Relaxed structures from a DFT study of CH3CH2C(O)CHCCHCHCH adsorbed on Ru(0001)

They can include metastable forms and reference structures, such as a clean host or a free molecule. Learned potentials proposed many of the starting structures, and made any amorphous part.

A slab (C8H9ORu64), relaxed in rev-vdW-DF2 with the first 32 atoms held:
82
Lattice="10.8425 0 0 -5.4212 9.3898 0 0 0 25" pbc="T T F"
Ru 0 1.565 6
Ru 2.711 1.565 6
Ru 5.421 1.565 6
Ru 8.132 1.565 6
Ru -1.355 3.912 6
Ru 1.355 3.912 6
Ru 4.066 3.912 6
Ru 6.777 3.912 6
Ru -2.711 6.26 6
Ru 0 6.26 6
Ru 2.711 6.26 6
Ru 5.421 6.26 6
Ru -4.066 8.607 6
Ru -1.355 8.607 6
Ru 1.355 8.607 6
Ru 4.066 8.607 6
Ru 1.355 0.783 8.138
Ru 4.066 0.783 8.138
Ru 6.777 0.783 8.138
Ru 9.487 0.783 8.138
Ru 0 3.13 8.138
Ru 2.711 3.13 8.138
Ru 5.421 3.13 8.138
Ru 8.132 3.13 8.138
Ru -1.355 5.477 8.138
Ru 1.355 5.477 8.138
Ru 4.066 5.477 8.138
Ru 6.777 5.477 8.138
Ru -2.711 7.825 8.138
Ru 0 7.825 8.138
Ru 2.711 7.825 8.138
Ru 5.421 7.825 8.138
Ru 5.449 6.247 10.24
Ru 0.003 1.561 10.26
Ru 2.72 1.556 10.278
Ru 5.423 1.554 10.272
Ru 8.133 1.56 10.264
Ru -1.347 3.916 10.264
Ru 1.36 3.907 10.268
Ru 4.071 3.907 10.271
Ru 6.78 3.932 10.255
Ru -2.704 6.262 10.259
Ru 0.011 6.255 10.28
Ru 2.71 6.263 10.261
Ru -4.06 8.599 10.28
Ru -1.351 8.608 10.277
Ru 1.358 8.604 10.273
Ru 4.076 8.601 10.277
Ru 1.349 0.783 12.332
Ru 4.039 0.776 12.33
Ru 9.527 0.767 12.306
Ru 0.019 3.126 12.318
Ru 2.681 3.11 12.325
Ru 8.172 3.117 12.341
Ru -1.333 5.5 12.33
Ru 1.351 5.472 12.326
Ru -2.677 7.829 12.338
Ru -0.009 7.801 12.325
Ru 2.691 7.823 12.316
Ru 6.769 0.778 12.361
Ru 5.364 3.111 12.382
Ru 4.013 5.465 12.368
Ru 5.408 7.855 12.376
Ru 6.842 5.484 12.516
C 5.419 6.229 13.802
C 6.675 3.931 13.929
H 5.378 7.274 14.289
O 6.917 0.963 14.465
C 7.828 3.185 14.481
C 5.345 3.905 14.498
C 4.669 5.194 14.48
C 7.745 1.82 14.926
H 8.567 3.794 15.015
H 5.063 3.151 15.242
H 3.887 5.418 15.213
H 3.571 8.724 15.322
H 9.692 1.742 15.764
C 8.685 1.365 16.021
C 3.28 9.248 16.246
H 2.288 8.877 16.535
H 8.4 1.902 16.945
H 3.999 8.985 17.034

A slab (C8H9ORu64), relaxed in rev-vdW-DF2 with the first 32 atoms held:
82
Lattice="10.8425 0 0 -5.4212 9.3898 0 0 0 25" pbc="T T F"
Ru 0 1.565 6
Ru 2.711 1.565 6
Ru 5.421 1.565 6
Ru 8.132 1.565 6
Ru -1.355 3.912 6
Ru 1.355 3.912 6
Ru 4.066 3.912 6
Ru 6.777 3.912 6
Ru -2.711 6.26 6
Ru 0 6.26 6
Ru 2.711 6.26 6
Ru 5.421 6.26 6
Ru -4.066 8.607 6
Ru -1.355 8.607 6
Ru 1.355 8.607 6
Ru 4.066 8.607 6
Ru 1.355 0.783 8.138
Ru 4.066 0.783 8.138
Ru 6.777 0.783 8.138
Ru 9.487 0.783 8.138
Ru 0 3.13 8.138
Ru 2.711 3.13 8.138
Ru 5.421 3.13 8.138
Ru 8.132 3.13 8.138
Ru -1.355 5.477 8.138
Ru 1.355 5.477 8.138
Ru 4.066 5.477 8.138
Ru 6.777 5.477 8.138
Ru -2.711 7.825 8.138
Ru 0 7.825 8.138
Ru 2.711 7.825 8.138
Ru 5.421 7.825 8.138
Ru -2.717 6.256 10.232
Ru 0.004 1.557 10.27
Ru 2.717 1.563 10.263
Ru 5.428 1.557 10.266
Ru 8.136 1.553 10.256
Ru -1.358 3.902 10.278
Ru 1.366 3.913 10.267
Ru 4.082 3.911 10.274
Ru 6.785 3.921 10.256
Ru 0.014 6.256 10.263
Ru 2.716 6.254 10.272
Ru 5.422 6.265 10.268
Ru -4.062 8.598 10.286
Ru -1.357 8.604 10.281
Ru 1.366 8.601 10.275
Ru 4.078 8.605 10.274
Ru 6.782 0.744 12.319
Ru 1.353 0.781 12.329
Ru 4.066 0.768 12.32
Ru 9.496 0.787 12.33
Ru 0.028 3.111 12.322
Ru 2.686 3.099 12.313
Ru 1.339 5.475 12.318
Ru 0.039 7.846 12.321
Ru 2.708 7.837 12.321
Ru 5.405 7.856 12.336
Ru 5.409 3.093 12.37
Ru 8.17 3.107 12.395
Ru -1.305 5.458 12.371
Ru 4.058 5.483 12.371
Ru -2.69 7.859 12.371
Ru 6.731 5.523 12.474
C -2.685 6.225 13.801
C 6.721 4.071 13.927
H -2.607 7.257 14.302
O 3.961 5.203 14.446
C 5.565 3.414 14.548
C 8.066 3.888 14.464
C -2.018 5.136 14.476
C 4.424 4.157 15.008
H 2.174 2.521 15.22
H 5.811 2.549 15.179
H 8.268 3.129 15.23
H -1.234 5.297 15.223
H 3.593 1.565 15.691
C 2.93 2.383 16.01
C 3.711 3.684 16.253
H 3.029 4.486 16.569
H 2.414 2.071 16.929
H 4.455 3.525 17.052

A slab (C8H9ORu64), relaxed in rev-vdW-DF2 with the first 32 atoms held:
82
Lattice="10.8425 0 0 -5.4212 9.3898 0 0 0 25" pbc="T T F"
Ru 0 1.565 6
Ru 2.711 1.565 6
Ru 5.421 1.565 6
Ru 8.132 1.565 6
Ru -1.355 3.912 6
Ru 1.355 3.912 6
Ru 4.066 3.912 6
Ru 6.777 3.912 6
Ru -2.711 6.26 6
Ru 0 6.26 6
Ru 2.711 6.26 6
Ru 5.421 6.26 6
Ru -4.066 8.607 6
Ru -1.355 8.607 6
Ru 1.355 8.607 6
Ru 4.066 8.607 6
Ru 1.355 0.783 8.138
Ru 4.066 0.783 8.138
Ru 6.777 0.783 8.138
Ru 9.487 0.783 8.138
Ru 0 3.13 8.138
Ru 2.711 3.13 8.138
Ru 5.421 3.13 8.138
Ru 8.132 3.13 8.138
Ru -1.355 5.477 8.138
Ru 1.355 5.477 8.138
Ru 4.066 5.477 8.138
Ru 6.777 5.477 8.138
Ru -2.711 7.825 8.138
Ru 0 7.825 8.138
Ru 2.711 7.825 8.138
Ru 5.421 7.825 8.138
Ru 1.379 8.589 10.239
Ru 0.01 1.565 10.272
Ru 2.713 1.565 10.273
Ru 5.416 1.565 10.262
Ru 8.139 1.563 10.27
Ru -1.343 3.91 10.278
Ru 1.358 3.909 10.276
Ru 4.075 3.908 10.28
Ru 6.783 3.912 10.266
Ru -2.704 6.257 10.261
Ru 0.009 6.258 10.277
Ru 2.711 6.255 10.26
Ru 5.421 6.253 10.265
Ru -4.058 8.609 10.263
Ru -1.344 8.603 10.278
Ru 4.052 8.594 10.257
Ru 4.059 0.81 12.315
Ru 5.422 3.14 12.324
Ru -0.01 3.156 12.329
Ru 2.728 3.151 12.324
Ru 8.135 3.165 12.323
Ru 1.367 5.448 12.338
Ru 4.058 5.448 12.33
Ru -1.353 5.476 12.329
Ru 6.785 5.456 12.316
Ru -2.672 7.804 12.315
Ru 5.45 7.794 12.34
Ru 1.354 0.791 12.361
Ru 6.76 0.838 12.365
Ru 9.473 0.838 12.388
Ru -0.03 7.819 12.374
Ru 2.727 7.773 12.523
C 1.359 8.635 13.799
C 3.954 8.702 13.954
H 0.422 8.148 14.274
O 1.211 0.553 14.428
C 7.284 0.417 14.482
C 8.737 0.476 14.517
C 5.154 8.044 14.485
H -2.451 7.946 14.659
C -4.441 8.693 14.715
H 5.003 7.081 14.979
H 6.976 5.88 15.112
H 6.688 0.981 15.205
H 9.25 1.101 15.257
C -3.301 7.968 15.393
C -3.557 6.565 15.921
H -2.933 8.645 16.185
H -2.637 6.151 16.358
H 6.505 6.557 16.697

A slab (C8H9ORu64), relaxed in rev-vdW-DF2 with the first 32 atoms held:
82
Lattice="10.8425 0 0 -5.4212 9.3898 0 0 0 25" pbc="T T F"
Ru 0 1.565 6
Ru 2.711 1.565 6
Ru 5.421 1.565 6
Ru 8.132 1.565 6
Ru -1.355 3.912 6
Ru 1.355 3.912 6
Ru 4.066 3.912 6
Ru 6.777 3.912 6
Ru -2.711 6.26 6
Ru 0 6.26 6
Ru 2.711 6.26 6
Ru 5.421 6.26 6
Ru -4.066 8.607 6
Ru -1.355 8.607 6
Ru 1.355 8.607 6
Ru 4.066 8.607 6
Ru 1.355 0.783 8.138
Ru 4.066 0.783 8.138
Ru 6.777 0.783 8.138
Ru 9.487 0.783 8.138
Ru 0 3.13 8.138
Ru 2.711 3.13 8.138
Ru 5.421 3.13 8.138
Ru 8.132 3.13 8.138
Ru -1.355 5.477 8.138
Ru 1.355 5.477 8.138
Ru 4.066 5.477 8.138
Ru 6.777 5.477 8.138
Ru -2.711 7.825 8.138
Ru 0 7.825 8.138
Ru 2.711 7.825 8.138
Ru 5.421 7.825 8.138
Ru 5.428 1.55 10.23
Ru 2.705 6.268 10.245
Ru 0.011 1.562 10.268
Ru 2.717 1.558 10.287
Ru 8.136 1.568 10.283
Ru -1.35 3.917 10.261
Ru 1.361 3.908 10.273
Ru 4.06 3.913 10.262
Ru 6.775 3.89 10.251
Ru -2.699 6.259 10.261
Ru 0.007 6.253 10.275
Ru 5.429 6.261 10.258
Ru -4.054 8.609 10.262
Ru -1.352 8.609 10.285
Ru 1.367 8.595 10.288
Ru 4.079 8.599 10.274
Ru 1.349 0.771 12.33
Ru 9.516 0.817 12.322
Ru -0.005 3.125 12.329
Ru 2.67 3.13 12.332
Ru 4.06 5.445 12.336
Ru -1.33 5.489 12.325
Ru 1.337 5.467 12.322
Ru -2.698 7.827 12.322
Ru -0.019 7.78 12.328
Ru 6.82 0.75 12.388
Ru 4.054 0.758 12.372
Ru 8.157 3.117 12.407
Ru 5.354 3.155 12.449
Ru 6.775 5.491 12.355
Ru 2.723 7.846 12.352
Ru 5.413 7.847 12.368
C 5.523 1.588 13.812
C 6.395 4.026 13.985
O 4.498 7.165 14.107
H 4.704 1.009 14.352
C 6.098 5.357 14.422
C 4.666 5.817 14.372
C 6.798 1.705 14.488
C 7.367 3.051 14.482
H 3.177 3.35 14.876
H 7.146 0.972 15.223
H 8.107 3.322 15.246
H 2.718 5.791 15.238
H 6.743 5.845 15.174
C 3.712 5.374 15.475
C 3.605 3.882 15.748
H 4.583 3.427 15.962
H 4.054 5.891 16.395
H 2.942 3.7 16.606

A slab (C8H9ORu64), relaxed in rev-vdW-DF2 with the first 32 atoms held:
82
Lattice="10.8425 0 0 -5.4212 9.3898 0 0 0 25" pbc="T T F"
Ru 0 1.565 6
Ru 2.711 1.565 6
Ru 5.421 1.565 6
Ru 8.132 1.565 6
Ru -1.355 3.912 6
Ru 1.355 3.912 6
Ru 4.066 3.912 6
Ru 6.777 3.912 6
Ru -2.711 6.26 6
Ru 0 6.26 6
Ru 2.711 6.26 6
Ru 5.421 6.26 6
Ru -4.066 8.607 6
Ru -1.355 8.607 6
Ru 1.355 8.607 6
Ru 4.066 8.607 6
Ru 1.355 0.783 8.138
Ru 4.066 0.783 8.138
Ru 6.777 0.783 8.138
Ru 9.487 0.783 8.138
Ru 0 3.13 8.138
Ru 2.711 3.13 8.138
Ru 5.421 3.13 8.138
Ru 8.132 3.13 8.138
Ru -1.355 5.477 8.138
Ru 1.355 5.477 8.138
Ru 4.066 5.477 8.138
Ru 6.777 5.477 8.138
Ru -2.711 7.825 8.138
Ru 0 7.825 8.138
Ru 2.711 7.825 8.138
Ru 5.421 7.825 8.138
Ru 8.133 1.553 10.231
Ru 0.004 1.556 10.28
Ru 2.719 1.565 10.264
Ru 5.443 1.555 10.26
Ru -1.345 3.921 10.26
Ru 1.366 3.913 10.274
Ru 4.067 3.912 10.258
Ru 6.774 3.907 10.281
Ru -2.701 6.255 10.274
Ru 0.005 6.256 10.271
Ru 2.722 6.255 10.276
Ru 5.426 6.256 10.268
Ru -4.062 8.605 10.264
Ru -1.346 8.604 10.27
Ru 1.364 8.6 10.266
Ru 4.068 8.603 10.287
Ru 1.338 0.802 12.31
Ru 0.041 3.148 12.318
Ru 2.687 3.142 12.319
Ru -1.352 5.447 12.32
Ru 1.366 5.462 12.318
Ru 4.08 5.481 12.334
Ru 6.768 5.496 12.324
Ru -2.751 7.807 12.341
Ru 2.73 7.786 12.331
Ru 5.409 7.82 12.325
Ru 4.033 0.78 12.362
Ru 9.53 0.781 12.365
Ru 5.429 3.168 12.405
Ru 8.148 3.186 12.367
Ru 0.017 7.808 12.356
Ru 6.788 0.725 12.48
C 8.134 1.603 13.787
C 5.563 1.461 13.976
H 9.066 1.135 14.28
H -3.046 7.685 14.382
O -0.215 7.938 14.401
C 4.386 0.818 14.524
C 6.092 2.711 14.493
C 7.552 2.733 14.475
C -1.178 8.785 14.628
H 3.688 1.421 15.118
H 8.105 3.321 15.215
C -2.45 8.209 15.202
H 5.552 3.283 15.257
H -3.119 9.013 15.546
H -1.575 6.338 15.863
C -2.205 7.142 16.267
H -3.159 6.713 16.601
H -1.691 7.575 17.139
